Relaxed surfaces of La13Se12Bi11O24 (Amm2)

Miller indices refer to the conventional cell with roughly a = 33.5 Å, b = 5.6 Å, c = 12.4 Å. A slab's termination, or an adsorbate's site, needn't be the most stable one. Unless it was free, the lattice is the bulk crystal's, which may come from another functional.

A (201) slab (33 Bi, 39 La, 72 O and 36 Se atoms), relaxed in r2SCAN with the first 60 atoms held:
180
Lattice="5.6131 0 0 0 41.8613 0 0 0 29.4839" pbc="T T F"
La 2.807 40.988 12.828
La 2.807 20.08 12.865
Bi 2.807 30.663 13.147
O 1.361 1.044 13.218
O 4.252 1.044 13.218
Se 2.807 6.257 13.202
Bi 2.807 9.698 13.173
O 1.444 11.49 13.237
O 4.169 11.49 13.237
Bi 2.807 13.3 13.227
Se 2.807 16.76 13.221
O 1.362 22.019 13.19
O 4.251 22.019 13.19
Se 2.807 27.218 13.179
O 1.445 32.46 13.202
O 4.168 32.46 13.202
Bi 2.807 34.281 13.164
Se 2.807 37.68 13.206
La 2.807 2.988 13.519
La 2.807 23.954 13.496
La 0 38.618 14.471
La 0 7.314 14.627
La 0 17.8 14.623
La 0 28.276 14.604
Se 0 14.51 14.816
O 1.387 19.732 14.785
O 4.226 19.732 14.785
Se 0 35.419 14.84
O 1.405 40.586 14.776
O 4.208 40.586 14.776
Bi 0 0.48 14.949
Se 0 4.053 14.894
O 1.44 9.26 14.907
O 4.173 9.26 14.907
Bi 0 21.485 14.919
Se 0 25.014 14.885
O 1.439 30.226 14.883
O 4.174 30.226 14.883
La 0 11.222 15.178
La 0 32.185 15.151
La 2.807 15.457 16.296
La 2.807 36.359 16.263
O 1.405 38.34 16.442
O 4.208 38.34 16.442
Se 2.807 1.754 16.524
Bi 2.807 5.228 16.49
O 1.387 17.396 16.518
O 4.226 17.396 16.518
Se 2.807 22.655 16.538
Bi 2.807 26.194 16.464
O 1.44 27.98 16.548
O 4.173 27.98 16.548
Bi 2.807 40.124 16.5
O 1.439 7.015 16.574
O 4.174 7.015 16.574
Se 2.807 12.244 16.595
La 2.807 19.301 16.645
Bi 2.807 29.782 16.631
Se 2.807 33.192 16.568
Bi 2.807 8.817 16.656
La 0 16.538 7.983
La 0 37.484 7.962
Bi 0 5.929 8.135
Bi 0 26.854 8.116
Se 0 13.368 8.241
O 1.36 18.421 8.196
O 4.253 18.421 8.196
Se 0 23.445 8.244
Se 0 34.315 8.151
O 1.365 39.326 8.208
O 4.248 39.326 8.208
Se 0 2.453 8.263
O 1.319 7.717 8.308
O 4.294 7.717 8.308
O 1.323 28.67 8.276
O 4.29 28.67 8.276
Bi 0 30.275 8.609
Bi 0 9.34 8.658
La 0 20.184 8.693
La 0 41.128 8.703
La 2.807 13.996 9.538
La 2.807 24.302 9.549
La 2.807 34.91 9.469
La 2.807 3.36 9.572
O 1.377 5.4 9.74
O 4.236 5.4 9.74
O 1.456 16.05 9.682
O 4.157 16.05 9.682
O 1.378 26.363 9.719
O 4.235 26.363 9.719
O 1.439 36.95 9.697
O 4.174 36.95 9.697
Bi 2.807 17.918 9.77
Bi 2.807 38.857 9.792
Se 2.807 0.248 9.891
Se 2.807 10.684 9.887
Se 2.807 21.232 9.913
Se 2.807 31.671 9.876
La 2.807 7.383 10.102
La 2.807 28.332 10.071
La 0 11.835 11.292
Se 0 29.523 11.338
La 0 32.755 11.261
Se 0 8.559 11.37
O 1.416 34.661 11.421
O 4.197 34.661 11.421
Bi 0 36.475 11.416
Bi 0 1.449 11.498
O 1.378 3.25 11.534
O 4.236 3.25 11.534
O 1.439 13.696 11.488
O 4.174 13.696 11.488
La 0 15.597 11.549
Se 0 18.961 11.524
Bi 0 22.401 11.465
O 1.377 24.218 11.517
O 4.237 24.218 11.517
Se 0 39.899 11.504
Bi 0 4.971 11.58
Bi 0 25.924 11.563
La 0 2.841 17.982
La 0 23.77 17.981
Se 0 41.326 18.122
O 1.473 4.757 18.189
O 4.14 4.757 18.189
Se 0 20.446 18.193
O 1.462 25.722 18.161
O 4.152 25.722 18.161
O 1.378 36.188 18.201
O 4.235 36.188 18.201
Bi 0 38.074 18.18
Bi 0 13.531 18.31
O 1.378 15.243 18.258
O 4.235 15.243 18.258
Bi 0 17.088 18.265
Se 0 30.908 18.346
Bi 0 34.489 18.254
Se 0 9.975 18.373
La 0 27.561 18.54
La 0 6.609 18.555
La 2.807 0.458 19.608
La 2.807 11.124 19.716
Se 2.807 18.272 19.735
La 2.807 32.074 19.685
Se 2.807 39.148 19.696
Se 2.807 7.912 19.819
La 2.807 21.456 19.77
O 1.435 23.414 19.848
O 4.178 23.414 19.848
Se 2.807 28.851 19.786
O 1.405 2.408 19.866
O 4.208 2.408 19.866
Bi 2.807 25.294 19.992
O 1.372 34.057 20.036
O 4.241 34.057 20.036
Bi 2.807 4.356 20.052
O 1.37 13.116 20.082
O 4.243 13.116 20.082
La 2.807 15.2 20.225
La 2.807 36.139 20.176
Bi 0 9.135 21.098
Bi 0 30.112 21.082
La 0 40.154 21.073
La 0 19.315 21.169
Se 0 5.288 21.251
Se 0 26.152 21.341
O 1.322 0.066 21.362
O 4.291 0.066 21.362
Bi 0 1.835 21.486
O 1.314 10.78 21.485
O 4.299 10.78 21.485
Se 0 16.067 21.491
O 1.329 21.069 21.502
O 4.284 21.069 21.502
O 1.316 31.738 21.457
O 4.297 31.738 21.457
Se 0 36.95 21.459
La 0 22.954 21.611
Bi 0 12.546 21.698
Bi 0 33.53 21.651

A (100) slab (22 Bi, 26 La, 48 O and 24 Se atoms), relaxed in r2SCAN:
120
Lattice="5.6131 0 0 0 12.4719 0 0 0 49.258" pbc="T T F"
Se 2.807 3.281 7.746
La 0 4.878 7.946
Bi 0 1.254 8.28
O 1.302 6.094 9.208
O 4.311 6.094 9.208
O 1.359 12.463 9.247
O 4.254 12.463 9.247
Se 0 3.028 10.406
Bi 2.807 1.052 10.515
Bi 0 7.311 10.514
La 2.807 4.943 10.553
La 0 11.062 10.727
Se 2.807 9.455 10.757
O 1.43 0.03 12.029
O 4.183 0.03 12.029
O 1.341 6.302 11.984
O 4.272 6.302 11.984
Se 2.807 3.198 13.333
Bi 0 5.188 13.436
La 2.807 7.701 13.361
Bi 2.807 11.351 13.385
La 0 1.402 13.451
Se 0 9.439 13.474
O 1.429 0.061 14.83
O 4.185 0.061 14.83
O 1.36 6.293 14.789
O 4.253 6.293 14.789
Bi 2.807 1.183 16.201
Se 0 3.162 16.183
La 2.807 4.907 16.191
Bi 0 7.444 16.206
Se 2.807 9.352 16.218
La 0 11.14 16.217
O 1.443 0.062 17.614
O 4.17 0.062 17.614
O 1.368 6.289 17.59
O 4.245 6.289 17.59
La 0 1.444 19.023
Se 2.807 3.195 18.984
Bi 0 5.16 18.975
La 2.807 7.677 19.01
Se 0 9.419 18.999
Bi 2.807 11.4 18.995
O 1.443 0.046 20.395
O 4.17 0.046 20.395
O 1.361 6.279 20.379
O 4.252 6.279 20.379
La 2.807 4.864 21.744
Bi 0 7.35 21.838
La 0 11.101 21.758
Bi 2.807 1.115 21.856
Se 0 3.11 21.87
Se 2.807 9.348 21.874
O 1.388 6.197 23.167
O 4.225 6.197 23.167
O 1.419 12.435 23.182
O 4.194 12.435 23.182
La 0 1.199 24.637
Se 2.807 3.171 24.627
La 0 4.916 24.621
La 2.807 7.435 24.621
Se 0 9.407 24.631
La 2.807 11.152 24.637
O 1.387 6.199 26.076
O 4.226 6.199 26.076
O 1.419 12.433 26.091
O 4.194 12.433 26.091
Bi 2.807 1.114 27.42
Se 0 3.113 27.384
Bi 0 7.351 27.402
Se 2.807 9.346 27.388
La 2.807 4.865 27.5
La 0 11.1 27.514
O 1.445 0.043 28.879
O 4.168 0.043 28.879
O 1.363 6.282 28.863
O 4.25 6.282 28.863
La 0 1.441 30.248
La 2.807 7.68 30.235
Se 2.807 3.183 30.259
Bi 0 5.164 30.263
Se 0 9.431 30.275
Bi 2.807 11.396 30.283
O 1.364 6.298 31.644
O 4.249 6.298 31.644
O 1.439 0.053 31.668
O 4.174 0.053 31.668
Se 0 3.116 33.04
La 2.807 4.904 33.041
Bi 2.807 1.208 33.052
Bi 0 7.419 33.057
Se 2.807 9.398 33.075
La 0 11.143 33.067
O 1.378 6.297 34.428
O 4.235 6.297 34.428
O 1.447 0.057 34.469
O 4.167 0.057 34.469
Se 2.807 3.203 35.785
La 2.807 7.638 35.807
Bi 2.807 11.424 35.822
La 0 1.465 35.897
Bi 0 5.115 35.873
Se 0 9.434 35.925
O 1.376 6.266 37.229
O 4.237 6.266 37.229
O 1.466 0.066 37.274
O 4.147 0.066 37.274
Se 0 3.219 38.501
La 2.807 4.826 38.531
Bi 2.807 1.075 38.744
Bi 0 7.288 38.743
La 0 11.179 38.705
Se 2.807 9.264 38.852
O 1.448 6.227 40.011
O 4.165 6.227 40.011
O 1.505 12.33 40.05
O 4.109 12.33 40.05
Bi 2.807 7.49 40.978
La 2.807 11.114 41.312
Se 0 9.517 41.512

A (201) slab (33 Bi, 39 La, 72 O and 36 Se atoms), relaxed in r2SCAN with the first 60 atoms held:
180
Lattice="5.6131 0 0 0 41.8613 0 0 0 29.5792" pbc="T T F"
La 2.807 36.359 12.828
La 2.807 15.457 12.861
Bi 2.807 26.194 13.029
O 1.405 38.34 13.008
O 4.208 38.34 13.008
Se 2.807 1.754 13.09
Bi 2.807 5.228 13.055
O 1.439 7.015 13.14
O 4.174 7.015 13.14
O 1.387 17.396 13.084
O 4.226 17.396 13.084
Se 2.807 22.655 13.103
O 1.44 27.98 13.113
O 4.173 27.98 13.113
Se 2.807 33.192 13.134
Bi 2.807 40.124 13.066
Bi 2.807 8.817 13.221
Se 2.807 12.244 13.161
La 2.807 19.301 13.21
Bi 2.807 29.782 13.196
La 0 2.842 14.401
La 0 23.796 14.439
Bi 0 13.413 14.747
Bi 0 34.379 14.721
Bi 0 37.997 14.738
O 1.445 4.759 14.791
O 4.168 4.759 14.791
Se 0 9.973 14.775
O 1.362 15.206 14.811
O 4.251 15.206 14.811
Bi 0 17.016 14.8
Se 0 20.476 14.794
O 1.444 25.735 14.763
O 4.169 25.735 14.763
Se 0 30.934 14.752
O 1.361 36.176 14.776
O 4.252 36.176 14.776
Se 0 41.396 14.779
La 0 6.704 15.092
La 0 27.67 15.069
La 2.807 0.473 16.044
La 2.807 11.03 16.201
La 2.807 21.516 16.196
La 2.807 31.992 16.178
O 1.401 2.44 16.35
O 4.212 2.44 16.35
Se 2.807 18.226 16.39
O 1.419 23.448 16.359
O 4.194 23.448 16.359
Se 2.807 39.135 16.414
Bi 2.807 4.195 16.523
Se 2.807 7.769 16.467
O 1.366 12.976 16.481
O 4.247 12.976 16.481
Bi 2.807 25.2 16.493
Se 2.807 28.73 16.459
O 1.368 33.942 16.456
O 4.246 33.942 16.456
La 2.807 35.901 16.724
La 2.807 14.938 16.751
Bi 0 1.525 8.038
La 0 11.817 8.003
O 1.371 13.75 8.044
O 4.242 13.75 8.044
Bi 0 22.432 7.976
La 0 32.634 7.974
O 1.379 34.591 8.047
O 4.234 34.591 8.047
Se 0 18.819 8.131
O 1.326 3.308 8.224
O 4.288 3.308 8.224
O 1.322 24.208 8.182
O 4.291 24.208 8.182
Se 0 29.634 8.249
Se 0 40.033 8.197
Se 0 8.777 8.284
La 0 15.47 8.344
Bi 0 25.831 8.544
Bi 0 36.157 8.484
Bi 0 4.929 8.579
La 2.807 40.837 9.348
La 2.807 19.803 9.367
O 1.372 21.867 9.563
O 4.241 21.867 9.563
Bi 2.807 30.389 9.632
O 1.375 0.995 9.656
O 4.238 0.995 9.656
Bi 2.807 9.551 9.67
Bi 2.807 13.357 9.702
O 1.453 32.417 9.721
O 4.16 32.417 9.721
Bi 2.807 34.223 9.713
Se 2.807 6.238 9.842
O 1.457 11.541 9.754
O 4.156 11.541 9.754
Se 2.807 16.7 9.819
Se 2.807 27.18 9.813
Se 2.807 37.591 9.808
La 2.807 2.972 10.02
La 2.807 23.822 9.97
La 0 38.669 11.043
La 0 7.408 11.203
La 0 17.726 11.195
Se 0 25.025 11.243
La 0 28.307 11.181
Se 0 35.428 11.219
Se 0 4.099 11.293
Se 0 14.538 11.317
O 1.403 19.691 11.314
O 4.21 19.691 11.314
O 1.428 40.585 11.325
O 4.185 40.585 11.325
Bi 0 0.435 11.429
Bi 0 21.356 11.386
O 1.453 30.19 11.438
O 4.16 30.19 11.438
O 1.453 9.276 11.476
O 4.161 9.276 11.476
La 0 11.218 11.703
La 0 32.101 11.675
La 0 40.111 17.929
O 1.412 0.218 18.014
O 4.201 0.218 18.014
La 0 19.193 17.95
Bi 0 1.966 18.09
Se 0 5.454 18.062
Se 0 15.985 18.127
O 1.43 21.125 18.083
O 4.183 21.125 18.083
Se 0 26.38 18.136
O 1.382 31.688 18.133
O 4.231 31.688 18.133
Se 0 36.899 18.076
Bi 0 8.948 18.194
O 1.384 10.733 18.176
O 4.229 10.733 18.176
La 0 22.994 18.24
Bi 0 29.921 18.17
Bi 0 12.514 18.274
Bi 0 33.49 18.261
La 2.807 6.512 19.521
Se 2.807 3.193 19.646
La 2.807 27.482 19.559
Se 2.807 13.783 19.731
Se 2.807 24.235 19.691
Se 2.807 34.696 19.677
Bi 2.807 0.101 19.812
Bi 2.807 38.045 19.849
O 1.447 39.884 19.843
O 4.166 39.884 19.843
O 1.369 8.494 19.948
O 4.244 8.494 19.948
Bi 2.807 17.04 19.902
O 1.453 18.947 19.893
O 4.16 18.947 19.893
Bi 2.807 20.89 19.862
O 1.368 29.478 19.927
O 4.245 29.478 19.927
La 2.807 10.57 20.124
La 2.807 31.559 20.093
La 0 4.164 20.858
La 0 14.831 20.968
La 0 35.824 20.952
La 0 25.263 21.076
O 1.322 5.997 21.244
O 4.291 5.997 21.244
Se 0 0.889 21.312
Se 0 11.609 21.347
Se 0 21.898 21.324
O 1.327 27.063 21.334
O 4.286 27.063 21.334
Se 0 32.538 21.32
O 1.352 37.593 21.429
O 4.261 37.593 21.429
Bi 0 7.68 21.519
O 1.349 16.638 21.468
O 4.264 16.638 21.468
Bi 0 28.78 21.527
La 0 18.54 21.605
La 0 39.512 21.567

A (011) slab (33 Bi, 39 La, 72 O and 36 Se atoms), relaxed in r2SCAN with the first 60 atoms held:
180
Lattice="6.8384 0 0 0 33.618 0 0 0 30.1055" pbc="T T F"
Bi 4.41 2.782 12.947
Bi 4.392 14.104 12.939
Bi 4.392 19.514 12.939
Bi 4.41 30.836 12.947
Bi 4.485 8.426 12.981
Bi 4.485 25.192 12.981
O 2.79 1.454 13.739
O 2.875 4.242 13.75
O 2.871 12.62 13.747
O 2.735 15.411 13.734
O 2.735 18.207 13.734
O 2.871 20.998 13.747
O 2.875 29.376 13.75
O 2.79 32.164 13.739
Se 6.286 0 13.791
Se 6.303 5.637 13.799
O 2.885 7.028 13.759
O 2.885 9.824 13.76
Se 6.293 11.202 13.794
Se 6.269 16.809 13.783
Se 6.293 22.417 13.794
O 2.885 23.794 13.76
O 2.885 26.59 13.759
Se 6.303 27.981 13.799
La 0.991 2.878 14.486
La 1.031 8.424 14.504
La 0.951 13.927 14.468
La 0.951 19.691 14.468
La 1.031 25.194 14.504
La 0.991 30.74 14.486
La 3.335 0 15.541
Bi 3.171 16.809 15.467
La 3.558 5.613 15.641
La 3.555 11.237 15.64
La 3.555 22.381 15.64
La 3.558 28.005 15.641
O 1.625 1.454 16.328
Se 5.08 2.758 16.326
Se 5.099 8.424 16.335
Se 5.085 14.02 16.329
O 1.584 15.411 16.29
O 1.584 18.207 16.29
Se 5.085 19.598 16.329
Se 5.099 25.194 16.335
Se 5.08 30.86 16.326
O 1.625 32.164 16.328
O 1.689 4.242 16.384
O 1.703 7.028 16.386
O 1.704 9.824 16.385
O 1.685 12.62 16.383
O 1.685 20.998 16.383
O 1.704 23.794 16.385
O 1.703 26.59 16.386
O 1.689 29.376 16.384
La 6.553 16.809 16.989
La 6.726 0 17.067
Bi 0.11 5.643 17.167
Bi 0.109 11.209 17.167
Bi 0.109 22.409 17.167
Bi 0.11 27.975 17.167
Bi 6.797 2.799 8.294
Bi 6.837 8.426 8.332
Bi 6.837 25.192 8.332
Bi 6.797 30.819 8.294
Bi 6.806 14.109 8.352
Bi 6.806 19.509 8.352
O 5.187 1.505 8.565
O 5.187 32.113 8.565
O 5.294 4.18 8.721
O 5.288 7.088 8.721
O 5.286 9.774 8.709
O 5.28 12.721 8.71
O 5.185 15.408 8.683
Se 1.711 16.809 8.729
O 5.185 18.21 8.683
O 5.28 20.897 8.71
O 5.286 23.844 8.709
O 5.288 26.53 8.721
O 5.294 29.438 8.721
Se 1.713 0 8.791
Se 1.801 5.643 8.793
Se 1.79 11.236 8.778
Se 1.79 22.382 8.778
Se 1.801 27.975 8.793
La 3.434 2.902 9.33
La 3.412 13.931 9.33
La 3.412 19.687 9.33
La 3.434 30.716 9.33
La 3.48 8.425 9.363
La 3.48 25.193 9.363
La 5.615 0 10.261
Bi 5.533 16.809 10.318
La 5.844 5.624 10.437
La 5.834 11.233 10.419
La 5.834 22.385 10.419
La 5.844 27.994 10.437
Se 0.551 2.745 11.042
Se 0.551 30.873 11.042
Se 0.598 8.438 11.069
Se 0.566 14.035 11.082
Se 0.566 19.583 11.082
Se 0.598 25.18 11.069
O 3.942 1.48 11.18
O 3.896 15.392 11.17
O 3.896 18.226 11.17
O 3.942 32.138 11.18
O 3.98 4.229 11.264
O 3.999 7.048 11.27
O 4.003 9.811 11.267
O 3.98 12.639 11.26
O 3.98 20.979 11.26
O 4.003 23.807 11.267
O 3.999 26.57 11.27
O 3.98 29.389 11.264
La 2.072 16.809 11.849
La 2.226 0 11.907
Bi 2.427 5.644 11.991
Bi 2.428 11.209 11.994
Bi 2.428 22.409 11.994
Bi 2.427 27.974 11.991
Bi 2.09 2.748 18.125
Bi 2.072 14.14 18.127
Bi 2.072 19.478 18.127
Bi 2.09 30.87 18.125
Bi 2.158 8.424 18.188
Bi 2.158 25.194 18.188
Se 3.88 16.809 18.783
Se 3.944 0 18.869
O 0.486 1.433 18.858
O 0.554 4.239 18.866
O 0.58 7 18.879
O 0.577 9.835 18.875
O 0.555 12.609 18.859
O 0.421 15.434 18.855
O 0.421 18.184 18.855
O 0.555 21.01 18.859
O 0.577 23.783 18.875
O 0.58 26.618 18.879
O 0.554 29.379 18.866
O 0.486 32.185 18.858
Se 3.955 5.597 19.09
Se 3.95 11.191 19.066
Se 3.95 22.427 19.066
Se 3.955 28.021 19.09
La 5.527 2.805 19.717
La 5.591 8.414 19.745
La 5.485 13.957 19.664
La 5.485 19.661 19.664
La 5.591 25.204 19.745
La 5.527 30.813 19.717
Bi 0.692 16.809 20.636
La 0.958 0 20.695
La 1.088 5.566 20.774
La 1.086 11.258 20.769
La 1.086 22.36 20.769
La 1.088 28.052 20.774
Se 2.751 8.409 21.33
O 5.925 15.513 21.308
O 5.925 18.105 21.308
Se 2.751 25.209 21.33
O 6.047 1.329 21.411
Se 2.751 2.692 21.428
O 6.11 4.26 21.449
O 6.132 6.942 21.449
O 6.129 9.883 21.438
O 6.096 12.563 21.426
Se 2.755 14.007 21.37
Se 2.755 19.611 21.37
O 6.096 21.055 21.426
O 6.129 23.735 21.438
O 6.132 26.676 21.449
O 6.11 29.358 21.449
Se 2.751 30.926 21.428
O 6.047 32.289 21.411
Bi 4.573 5.618 21.817
Bi 4.56 11.208 21.813
La 4.181 16.809 21.774
Bi 4.56 22.41 21.813
Bi 4.573 28 21.817
La 4.473 0 22

A (302) slab (22 Bi, 26 La, 48 O and 24 Se atoms), relaxed in r2SCAN with the first 45 atoms held:
120
Lattice="5.6131 0 0 2.8066 38.4728 0 0 0 26.165" pbc="T T F"
O 1.419 4.781 11.172
O 4.194 4.781 11.172
O 1.368 17.715 11.22
O 4.246 17.715 11.22
O 4.168 30.503 11.22
O 7.058 30.503 11.22
La 5.613 6.653 11.546
La 2.807 19.622 11.741
La 5.613 32.392 11.772
Se 5.613 9.993 11.876
Se 2.807 22.87 11.855
La 2.807 26.09 11.905
Se 5.613 35.674 11.883
Bi 2.807 0.616 12.303
Bi 5.613 13.511 12.263
O 4.212 28.001 12.464
O 7.014 28.001 12.464
O 1.444 2.385 12.599
O 4.169 2.385 12.599
O 1.366 15.271 12.579
O 4.247 15.271 12.579
Bi 2.807 4.181 12.825
Bi 5.613 17.047 12.896
Bi 2.807 29.718 12.863
Se 2.807 7.612 13.269
La 2.807 10.951 13.349
Se 5.613 20.437 13.278
Se 2.807 33.269 13.274
La 5.613 23.616 13.387
La 2.807 36.537 13.434
O 4.212 25.558 13.823
O 7.014 25.558 13.823
O 1.362 12.831 13.923
O 4.251 12.831 13.923
O 4.247 38.43 13.965
O 6.979 38.43 13.965
Bi 5.613 27.318 14.113
La 5.613 1.867 14.488
La 2.807 14.71 14.478
Se 5.613 5.174 14.558
Se 2.807 17.987 14.589
Se 5.613 30.777 14.591
La 5.613 8.461 14.794
Bi 2.807 21.407 15.006
Bi 5.613 34.226 15.009
Se 5.613 4.979 7.921
Se 2.807 17.581 8.022
Se 5.613 30.592 8.012
La 5.613 8.021 8.126
La 2.807 20.563 8.177
La 5.613 33.639 8.261
O 4.188 22.532 8.469
O 7.039 22.532 8.469
O 1.362 9.907 8.56
O 4.251 9.907 8.56
O 4.249 35.536 8.611
O 6.977 35.536 8.611
Bi 2.807 23.994 9.105
La 5.613 11.56 9.229
La 5.613 37.212 9.228
Se 2.807 2.048 9.326
La 2.807 5.282 9.299
Se 5.613 15.03 9.352
Bi 5.613 17.95 9.432
Se 2.807 27.841 9.353
Bi 2.807 31.005 9.482
O 1.454 7.379 9.778
O 4.159 7.379 9.778
O 4.219 20.203 9.908
O 7.008 20.203 9.908
O 4.17 33.053 9.945
O 7.056 33.053 9.945
Bi 2.807 9.19 10.052
Bi 5.613 21.927 10.072
Bi 2.807 34.851 10.133
La 5.613 28.66 10.433
La 5.613 2.817 10.572
Se 2.807 12.514 10.619
La 2.807 15.77 10.584
Se 5.613 25.176 10.622
Se 2.807 38.129 10.73
O 1.365 10.325 15.227
O 4.248 10.325 15.227
O 4.174 23.073 15.277
O 7.052 23.073 15.277
O 4.272 35.944 15.371
O 6.955 35.944 15.371
Bi 5.613 12.257 15.598
Bi 2.807 25.399 15.557
Bi 5.613 37.947 15.666
Se 2.807 28.224 15.932
Se 2.807 2.805 16.048
Se 5.613 15.678 16.014
La 2.807 5.992 16.126
La 5.613 18.888 16.119
La 2.807 31.642 16.076
O 1.371 7.916 16.78
O 4.242 7.916 16.78
La 2.807 9.892 16.884
O 4.153 20.796 16.86
O 7.073 20.796 16.86
O 4.259 33.532 16.851
O 6.967 33.532 16.851
La 5.613 22.783 16.959
La 2.807 35.473 17.025
La 5.613 29.095 17.122
Se 5.613 0.028 17.228
Se 2.807 12.896 17.177
Bi 2.807 16.703 17.222
Bi 5.613 3.832 17.29
Se 5.613 25.756 17.284
O 4.276 30.846 17.76
O 6.951 30.846 17.76
O 1.31 5.421 17.889
O 4.303 5.421 17.889
O 1.492 18.272 17.879
O 4.122 18.272 17.879
Bi 5.613 32.436 18.237
Bi 5.613 7.093 18.255
Bi 2.807 19.91 18.326
